Relaxed structures from a DFT study of gaseous Si(CF3)F; name: fluoro(trifluoromethyl)silicon

They can include metastable forms and fragments. An ion may have rearranged or come apart. Learned potentials proposed many of the starting structures.

The neutral form of Si(CF3)F (1 C, 4 F and 1 Si atoms, singlet), relaxed in ωB97X-D3(BJ):
6
pbc="F F F"
Si -0.943 -1.179 0.441
F 1.441 -0.588 -0.866
C 0.455 0.071 -0.211
F 0 1.027 -1.045
F 1.039 0.699 0.842
F -1.992 -0.03 0.839

The cation of Si(CF3)F (1 C, 4 F and 1 Si atoms, charge +1, doublet), relaxed in ωB97X-D3(BJ):
6
pbc="F F F"
Si -1.149 -1.074 0.409
F 1.467 -0.707 -0.804
C 0.61 0.114 -0.28
F 0.1 0.952 -1.139
F 1.04 0.689 0.809
F -2.069 0.026 1.006

The anion of Si(CF3)F (1 C, 4 F and 1 Si atoms, charge -1, doublet), relaxed in ωB97X-D3(BJ):
6
pbc="F F F"
Si -0.954 -1.27 0.328
F 1.494 -0.529 -0.84
C 0.43 0.076 -0.208
F 0.017 1.048 -1.09
F 1.006 0.794 0.817
F -1.993 -0.119 0.993
